Relaxed structures: Pm-3m ScAl3(111) on P6222 TaGe2(0001)

3 cells of ScAl3(111) on 4 of TaGe2(0001), with [11-2] along [11-20]; the film is strained by −1.0% and −1.0% in the plane and +0.7% along its normal. The learned potential PET-MAD placed the film on the substrate, for up to three pairs of terminations. DFT then relaxed up to 6 Å on each side of the interface, with the rest of the substrate held and the rest of the film rigid, and the same atoms of each slab alone.

The interface (45 Al, 48 Ge, 15 Sc and 24 Ta atoms), relaxed in r2SCAN+rVV10:
132
Lattice="9.8962 0 0 -4.9481 8.5703 0 0 0 38.4" pbc="T T F"
Ge 3.684 0.716 7.638
Ge 8.632 0.716 7.638
Ge -1.198 3.585 7.636
Ge 3.75 3.585 7.636
Ge 1.21 5.001 7.638
Ge 6.158 5.001 7.638
Ge -3.672 7.87 7.636
Ge 1.276 7.87 7.636
Ta 1.244 2.143 7.891
Ta 6.192 2.143 7.891
Ta -1.23 6.428 7.891
Ta 3.718 6.428 7.891
Ge 1.22 0.669 9.974
Ge 6.168 0.669 9.974
Ta -1.236 2.143 9.976
Ta 3.712 2.143 9.976
Ge 1.258 3.618 9.974
Ge 6.206 3.618 9.974
Ge -1.254 4.954 9.974
Ge 3.694 4.954 9.974
Ta -3.71 6.428 9.976
Ta 1.238 6.428 9.976
Ge -1.216 7.903 9.974
Ge 3.732 7.903 9.974
Ta 2.474 0 12.204
Ta 7.422 0 12.204
Ge 0 1.402 12.204
Ge 4.948 1.402 12.204
Ge 2.474 2.883 12.204
Ge 7.422 2.883 12.204
Ta 0 4.285 12.204
Ta 4.948 4.285 12.204
Ge -2.474 5.687 12.204
Ge 2.474 5.687 12.204
Ge 0 7.168 12.204
Ge 4.948 7.168 12.204
Ge 8.681 0.686 14.447
Ta 1.236 2.14 14.432
Ge -1.263 3.592 14.447
Ge 1.259 4.976 14.448
Ta -1.235 6.43 14.436
Ge 1.224 7.877 14.445
Ge 3.727 0.709 14.453
Ta 6.18 2.159 14.463
Ge 3.696 3.592 14.472
Ge 6.199 4.985 14.477
Ta 3.712 6.411 14.452
Ge -3.727 7.862 14.458
Ge 1.195 0.714 16.676
Ge 6.138 0.699 16.682
Ta 3.72 2.145 16.716
Ta 8.631 2.15 16.662
Ge 1.288 3.582 16.68
Ge -1.294 4.978 16.678
Ta 1.271 6.42 16.665
Ta -3.693 6.451 16.743
Ge 3.774 7.845 16.685
Ge -1.175 7.873 16.674
Ge 6.219 3.615 16.781
Ge 3.679 4.972 16.775
Ta 2.487 0.015 18.828
Ta -0.014 4.276 18.802
Ta 2.477 8.547 18.798
Ge -0.009 1.43 18.934
Ge -0.009 7.102 18.936
Ge 4.955 1.395 19.073
Ge 2.455 2.837 19.071
Ge 7.423 2.751 19.056
Ta 4.936 4.254 19.067
Ge 2.403 5.671 19.061
Ge -2.452 5.775 19.074
Ge 4.97 7.182 19.079
Al 8.224 1.29 21.196
Al 0.722 2.82 21.182
Al 0.724 5.619 21.188
Al -1.698 7.177 21.228
Al -4.066 8.532 21.234
Al 0.849 8.464 21.194
Sc -1.778 4.224 21.302
Sc 3.31 7.001 21.318
Sc 3.308 1.437 21.391
Al 5.724 2.817 21.361
Al 3.302 4.219 21.36
Al 5.746 5.662 21.371
Sc 6.571 1.376 23.645
Al -0.852 2.801 23.639
Sc 1.627 4.227 23.645
Al -0.855 5.656 23.646
Al 1.623 7.087 23.646
Al 1.627 1.367 23.684
Al 4.1 2.805 23.698
Al 6.58 4.23 23.696
Al 4.095 5.663 23.698
Sc -3.326 7.079 23.686
Al -0.853 8.517 23.686
Al 4.101 8.509 23.654
Sc -0.026 1.37 26.037
Al 4.921 1.371 26.034
Al 2.446 2.802 26.041
Al 7.395 2.798 26.037
Al -0.027 4.228 26.034
Sc 4.922 4.227 26.037
Al -2.502 5.659 26.041
Al 2.446 5.655 26.037
Sc -0.026 7.084 26.037
Al 4.921 7.084 26.034
Al -2.502 8.512 26.037
Al 2.446 8.515 26.041
Sc 3.269 1.369 28.36
Al 8.227 1.368 28.425
Al 0.79 2.791 28.427
Al 5.739 2.808 28.426
Sc -1.679 4.226 28.36
Al 3.28 4.225 28.425
Al 5.739 5.648 28.427
Al 0.791 5.665 28.426
Al -1.669 7.082 28.425
Sc 3.269 7.083 28.36
Al -4.157 8.522 28.426
Al 0.79 8.505 28.427
Al 1.599 1.372 30.837
Sc 6.564 1.371 30.75
Al -0.845 2.781 30.841
Al 4.102 2.818 30.838
Sc 1.616 4.228 30.75
Al 6.548 4.229 30.837
Al 4.103 5.638 30.841
Al -0.846 5.675 30.838
Sc -3.332 7.085 30.75
Al 1.599 7.085 30.837
Al -0.845 8.494 30.841
Al 4.102 8.532 30.838

The slab of P6222 TaGe2(0001) alone (48 Ge and 24 Ta atoms), relaxed in r2SCAN+rVV10:
72
Lattice="9.8962 0 0 -4.9481 8.5703 0 0 0 25.6" pbc="T T F"
Ge 3.684 0.716 7.104
Ge 8.632 0.716 7.104
Ge -1.198 3.585 7.103
Ge 3.75 3.585 7.103
Ge 1.21 5.001 7.104
Ge 6.158 5.001 7.104
Ge -3.672 7.87 7.103
Ge 1.276 7.87 7.103
Ta 1.244 2.143 7.358
Ta 6.192 2.143 7.358
Ta -1.23 6.428 7.358
Ta 3.718 6.428 7.358
Ge 1.22 0.669 9.441
Ge 6.168 0.669 9.441
Ta -1.236 2.143 9.443
Ta 3.712 2.143 9.443
Ge 1.258 3.618 9.441
Ge 6.206 3.618 9.441
Ge -1.254 4.954 9.441
Ge 3.694 4.954 9.441
Ta -3.71 6.428 9.443
Ta 1.238 6.428 9.443
Ge -1.216 7.903 9.441
Ge 3.732 7.903 9.441
Ta 2.474 0 11.671
Ta 7.422 0 11.671
Ge 0 1.402 11.671
Ge 4.948 1.402 11.671
Ge 2.474 2.883 11.671
Ge 7.422 2.883 11.671
Ta 0 4.285 11.671
Ta 4.948 4.285 11.671
Ge -2.474 5.687 11.671
Ge 2.474 5.687 11.671
Ge 0 7.168 11.671
Ge 4.948 7.168 11.671
Ge 3.728 0.697 13.923
Ta 1.241 2.139 13.911
Ta 6.184 2.143 13.894
Ge -1.256 3.584 13.925
Ge 6.204 4.986 13.925
Ta -1.235 6.427 13.894
Ta 3.709 6.431 13.911
Ge 1.221 7.872 13.924
Ge 8.68 0.668 13.964
Ge 3.694 3.621 13.956
Ge 1.254 4.949 13.956
Ge -3.731 7.901 13.964
Ta 3.72 2.134 16.14
Ta 1.224 6.434 16.143
Ge 6.141 0.71 16.156
Ta -1.243 2.159 16.157
Ge 6.227 3.574 16.152
Ge -1.282 4.996 16.153
Ta 6.188 6.41 16.159
Ge -1.196 7.86 16.156
Ge 1.129 0.747 16.282
Ge 1.347 3.525 16.274
Ge 3.6 5.045 16.275
Ge 3.817 7.822 16.285
Ta 7.395 0.046 18.268
Ta 4.965 4.248 18.26
Ta -0.014 4.328 18.259
Ta -2.447 8.532 18.267
Ge 5.035 1.393 18.54
Ge 7.298 2.902 18.542
Ge -2.352 5.666 18.546
Ge -0.091 7.187 18.543
Ge 2.827 2.624 18.8
Ge 2.112 5.957 18.809
Ge -0.413 1.699 18.858
Ge 5.364 6.876 18.86

The strained slab of Pm-3m ScAl3(111) alone (45 Al and 15 Sc atoms), relaxed in r2SCAN+rVV10:
60
Lattice="9.8962 0 0 -4.9481 8.5703 0 0 0 23.04" pbc="T T F"
Al 8.233 1.361 6.671
Al 0.784 2.777 6.657
Al 5.729 2.806 6.672
Al 3.285 4.218 6.671
Al 5.732 5.633 6.657
Al 0.781 5.663 6.672
Al -1.663 7.074 6.671
Al -4.167 8.52 6.672
Al 0.784 8.49 6.657
Sc 3.265 1.361 6.826
Sc -1.683 4.218 6.826
Sc 3.265 7.075 6.826
Al 1.597 1.367 9.129
Al -0.842 2.774 9.129
Al 4.099 2.804 9.123
Al 6.545 4.224 9.129
Al 4.106 5.63 9.129
Al -0.849 5.66 9.123
Al 1.597 7.08 9.129
Al -0.842 8.487 9.129
Al 4.099 8.517 9.123
Sc 6.566 1.364 9.188
Sc 1.619 4.221 9.188
Sc -3.33 7.078 9.188
Sc -0.03 1.362 11.52
Al 4.917 1.363 11.517
Al 2.442 2.794 11.524
Al 7.39 2.79 11.52
Al -0.031 4.22 11.517
Sc 4.918 4.219 11.52
Al 2.442 5.647 11.52
Al -2.506 5.651 11.524
Sc -0.031 7.076 11.52
Al 4.917 7.077 11.517
Al -2.506 8.504 11.52
Al 2.442 8.508 11.524
Sc 3.265 1.361 13.843
Sc -1.683 4.218 13.843
Sc 3.265 7.075 13.843
Al 8.223 1.361 13.908
Al 0.786 2.783 13.91
Al 5.735 2.8 13.909
Al 3.275 4.218 13.908
Al 5.734 5.64 13.91
Al 0.787 5.657 13.909
Al -1.673 7.074 13.908
Al -4.161 8.514 13.909
Al 0.786 8.497 13.91
Sc 6.56 1.363 16.233
Sc 1.612 4.22 16.233
Sc -3.337 7.077 16.233
Al 1.595 1.364 16.32
Al -0.849 2.773 16.324
Al 4.098 2.811 16.321
Al 6.543 4.221 16.32
Al 4.099 5.63 16.324
Al -0.851 5.668 16.321
Al 1.595 7.078 16.32
Al -0.849 8.487 16.324
Al 4.097 8.524 16.321
